Relaxed structures: Fm-3m Pd(111) on P63/mcm Mn5Ge3(0001)

7 cells of Pd(111) on 1 of Mn5Ge3(0001), with [2-31] along [11-20]; the film is strained by −1.7% and −1.7% in the plane and +1.9% along its normal. The learned potential PET-MAD placed the film on the substrate, for up to three pairs of terminations. DFT then relaxed up to 6 Å on each side of the interface, with the rest of the substrate held and the rest of the film rigid, and the same atoms of each slab alone.

The interface (Ge15Mn25Pd42), relaxed in r2SCAN+rVV10:
82
Lattice="7.1657 0 0 -3.5829 6.2057 0 0 0 38.4" pbc="T T F"
Mn 3.583 2.069 6.692
Ge 2.829 0 7.937
Mn 5.436 0 7.937
Mn 0.865 1.498 7.937
Ge -1.415 2.45 7.937
Ge 2.168 3.755 7.937
Mn -2.718 4.708 7.937
Mn 3.583 2.069 9.182
Mn 0 4.137 9.182
Mn 1.729 0 10.427
Ge 4.336 0 10.427
Mn -0.865 1.498 10.427
Ge 1.415 2.45 10.427
Ge -2.168 3.755 10.427
Mn 2.718 4.708 10.427
Mn 3.583 2.069 11.672
Mn 0 4.137 11.672
Ge 2.829 0 12.918
Mn 5.436 0 12.918
Mn 0.865 1.498 12.918
Ge -1.415 2.45 12.918
Ge 2.168 3.755 12.918
Mn -2.718 4.708 12.918
Mn -0.002 4.138 14.14
Mn 3.584 2.067 14.191
Ge 4.343 0.009 15.401
Mn -0.865 1.509 15.437
Ge 1.418 2.437 15.399
Ge 4.982 3.756 15.398
Mn 2.705 4.7 15.436
Mn -1.844 6.197 15.436
Mn -0.003 4.135 16.611
Mn 3.582 2.066 16.716
Mn 0.854 1.502 17.928
Mn -2.712 4.71 17.925
Mn 1.851 6.196 17.93
Ge 2.859 0.028 18.01
Ge 5.707 2.465 18.011
Ge 2.175 3.71 18.009
Pd -0.002 4.138 19.125
Mn 3.579 2.067 19.389
Pd -0.781 1.353 20.157
Pd 2.796 4.853 20.157
Pd -2.024 6.2 20.157
Pd 4.159 0.019 20.619
Pd 1.515 2.589 20.616
Pd 5.066 3.593 20.616
Pd 3.582 2.07 22.508
Pd 5.649 0.303 22.743
Pd 1.018 1.163 22.743
Pd 4.08 4.742 22.742
Pd -0.972 2.925 22.821
Pd 1.537 3.904 22.821
Pd -0.566 5.587 22.827
Pd -0.001 0.004 25.038
Pd 2.562 0.912 25.024
Pd 5.098 1.77 25.023
Pd 3.085 3.537 25.023
Pd 0.514 2.661 25.076
Pd -1.542 4.434 25.078
Pd 1.023 5.328 25.076
Pd 4.094 0.6 27.332
Pd -0.512 1.487 27.332
Pd 2.047 2.373 27.332
Pd 4.606 3.26 27.332
Pd 0 4.146 27.332
Pd 2.559 5.033 27.332
Pd -2.048 5.92 27.332
Pd 5.631 0.301 29.601
Pd 1.024 1.188 29.601
Pd 3.583 2.074 29.601
Pd -1.023 2.961 29.601
Pd 1.536 3.847 29.601
Pd 4.095 4.734 29.601
Pd -0.511 5.62 29.601
Pd 0.001 0.008 31.897
Pd 2.56 0.894 31.897
Pd 5.12 1.781 31.897
Pd 0.513 2.668 31.897
Pd 3.072 3.554 31.897
Pd -1.534 4.441 31.897
Pd 1.025 5.327 31.897

The strained slab of Fm-3m Pd(111) alone (Pd42), relaxed in r2SCAN+rVV10:
42
Lattice="7.1657 0 0 -3.5829 6.2057 0 0 0 25.6" pbc="T T F"
Pd 4.101 0.582 7.081
Pd -0.505 1.468 7.08
Pd 2.054 2.355 7.08
Pd 4.613 3.241 7.08
Pd 0.006 4.128 7.08
Pd 2.566 5.014 7.081
Pd -2.041 5.901 7.08
Pd 5.634 0.289 9.376
Pd 1.027 1.176 9.375
Pd 3.586 2.063 9.375
Pd -1.02 2.949 9.376
Pd 1.539 3.835 9.376
Pd 4.099 4.722 9.375
Pd -0.508 5.608 9.375
Pd 2.564 0.884 11.653
Pd 5.123 1.77 11.653
Pd 0.517 2.656 11.653
Pd 3.076 3.543 11.653
Pd -1.53 4.43 11.653
Pd 1.029 5.316 11.653
Pd -3.578 6.203 11.653
Pd 4.105 0.59 13.932
Pd -0.502 1.476 13.932
Pd 2.057 2.363 13.932
Pd 4.617 3.249 13.932
Pd 0.01 4.136 13.932
Pd 2.569 5.022 13.932
Pd -2.037 5.909 13.932
Pd 5.641 0.29 16.2
Pd 1.034 1.177 16.2
Pd 3.594 2.063 16.2
Pd -1.013 2.95 16.2
Pd 1.546 3.837 16.2
Pd 4.105 4.723 16.2
Pd -0.501 5.61 16.2
Pd 2.571 0.884 18.497
Pd 5.13 1.77 18.497
Pd 0.523 2.657 18.497
Pd 3.083 3.543 18.497
Pd -1.524 4.43 18.497
Pd 1.035 5.316 18.497
Pd -3.571 6.203 18.497

The interface (Ge15Mn25Pd42), relaxed in r2SCAN+rVV10:
82
Lattice="7.1657 0 0 -3.5829 6.2057 0 0 0 38.4" pbc="T T F"
Ge 2.829 0 7.042
Mn 5.436 0 7.042
Mn 0.865 1.498 7.042
Ge -1.415 2.45 7.042
Ge 2.168 3.755 7.042
Mn -2.718 4.708 7.042
Mn 3.583 2.069 8.288
Mn 0 4.137 8.288
Mn 1.729 0 9.533
Ge 4.336 0 9.533
Mn -0.865 1.498 9.533
Ge 1.415 2.45 9.533
Ge -2.168 3.755 9.533
Mn 2.718 4.708 9.533
Mn 3.583 2.069 10.778
Mn 0 4.137 10.778
Ge 2.829 0 12.023
Mn 5.436 0 12.023
Mn 0.865 1.498 12.023
Ge -1.415 2.45 12.023
Ge 2.168 3.755 12.023
Mn -2.718 4.708 12.023
Mn 3.586 2.067 13.267
Mn -0.005 4.139 13.266
Mn 6.293 1.504 14.505
Ge 1.409 2.448 14.493
Ge 4.995 3.758 14.507
Mn 2.712 4.699 14.517
Mn -1.846 6.205 14.508
Ge 0.754 6.203 14.509
Mn 3.572 2.066 15.768
Mn 0.003 4.138 15.781
Mn 0.844 1.504 16.973
Ge 5.719 2.479 17.035
Mn -2.703 4.72 17.029
Mn 1.85 6.181 17.042
Ge 2.87 0.001 17.061
Ge 2.155 3.71 17.059
Mn 3.583 2.058 18.373
Mn 0.002 4.111 18.406
Pd 1.616 0.275 19.211
Pd 6.135 1.35 19.229
Pd 2.948 4.68 19.239
Pd 0.609 5.798 20.141
Pd 1.06 2.805 20.215
Pd -1.705 3.943 20.19
Pd 3.584 2.135 20.698
Pd 0.009 0.068 21.489
Pd -0.565 2.696 22.4
Pd 1.585 4.462 22.361
Pd -1.008 5.441 22.376
Pd 4.742 0.861 22.58
Pd 1.918 1.76 22.608
Pd 4.1 3.773 22.594
Pd 0.006 4.206 24.684
Pd 2.089 5.939 24.744
Pd 3.095 0.654 24.772
Pd 0.462 1.532 24.761
Pd 5.114 2.448 24.767
Pd 2.548 3.308 24.769
Pd -2.538 5.143 24.752
Pd 1.535 0.363 27.034
Pd 6.141 1.25 27.034
Pd 3.582 2.136 27.034
Pd 1.023 3.023 27.034
Pd -1.536 3.909 27.034
Pd 3.07 4.796 27.034
Pd 0.511 5.683 27.034
Pd -0.004 0.07 29.303
Pd 4.603 0.957 29.303
Pd 2.044 1.843 29.303
Pd -0.516 2.73 29.303
Pd 4.091 3.617 29.303
Pd 1.532 4.503 29.303
Pd -1.027 5.39 29.303
Pd 3.07 0.661 31.6
Pd 0.511 1.547 31.6
Pd 5.117 2.434 31.6
Pd 2.558 3.321 31.6
Pd -0.001 4.207 31.6
Pd -2.56 5.093 31.6
Pd 2.046 5.98 31.6

The interface (Ge15Mn25Pd42), relaxed in r2SCAN+rVV10:
82
Lattice="7.1657 0 0 -3.5829 6.2057 0 0 0 38.4" pbc="T T F"
Mn 3.583 2.069 6.84
Mn 0 4.137 6.84
Ge 2.829 0 8.085
Mn 5.436 0 8.085
Mn 0.865 1.498 8.085
Ge -1.415 2.45 8.085
Ge 2.168 3.755 8.085
Mn -2.718 4.708 8.085
Mn 3.583 2.069 9.331
Mn 0 4.137 9.331
Mn 1.729 0 10.576
Ge 4.336 0 10.576
Mn -0.865 1.498 10.576
Ge 1.415 2.45 10.576
Ge -2.168 3.755 10.576
Mn 2.718 4.708 10.576
Mn 3.583 2.069 11.821
Mn 0 4.137 11.821
Ge 2.829 0 13.066
Mn 5.436 0 13.066
Mn 0.865 1.498 13.066
Ge -1.415 2.45 13.066
Ge 2.168 3.755 13.066
Mn -2.718 4.708 13.066
Mn 3.583 2.068 14.324
Mn -0.001 4.137 14.33
Ge 1.414 2.454 15.533
Ge -2.164 3.754 15.532
Ge 0.75 6.202 15.532
Mn 1.732 0.003 15.574
Mn 6.297 1.497 15.573
Mn 2.72 4.705 15.574
Mn 3.582 2.068 16.847
Mn 0 4.137 16.92
Mn 0.843 1.491 17.92
Mn -2.713 4.728 17.917
Mn 1.867 6.191 17.92
Ge 2.875 0.01 18.13
Ge 5.717 2.487 18.128
Ge 2.154 3.71 18.129
Pd 3.582 2.073 19.606
Pd 1.52 0.274 20.167
Pd 6.172 1.186 20.166
Pd 1.012 2.954 20.179
Pd -1.537 3.857 20.178
Pd 3.055 4.759 20.165
Pd 0.521 5.614 20.181
Pd 4.596 0.91 22.411
Pd 2.067 1.776 22.41
Pd 4.082 3.533 22.41
Pd -0.003 0.004 22.465
Pd -0.507 2.665 22.48
Pd 1.529 4.443 22.481
Pd -1.028 5.316 22.481
Pd 3.064 0.602 24.727
Pd 0.515 1.483 24.741
Pd 5.11 2.368 24.727
Pd 2.557 3.256 24.726
Pd -2.571 5.023 24.741
Pd 2.038 5.925 24.742
Pd -0.006 4.144 24.764
Pd 1.526 0.303 27.018
Pd 6.133 1.19 27.018
Pd 3.574 2.076 27.018
Pd 1.014 2.963 27.018
Pd -1.545 3.849 27.018
Pd 3.062 4.736 27.018
Pd 0.502 5.622 27.018
Pd 7.153 0.01 29.287
Pd 4.594 0.897 29.287
Pd 2.035 1.783 29.287
Pd -0.524 2.67 29.287
Pd 4.082 3.556 29.287
Pd 1.523 4.443 29.287
Pd -1.036 5.329 29.287
Pd 3.061 0.601 31.584
Pd 0.502 1.487 31.584
Pd 5.109 2.374 31.584
Pd 2.549 3.26 31.584
Pd -0.01 4.147 31.584
Pd -2.569 5.033 31.584
Pd 2.038 5.92 31.584
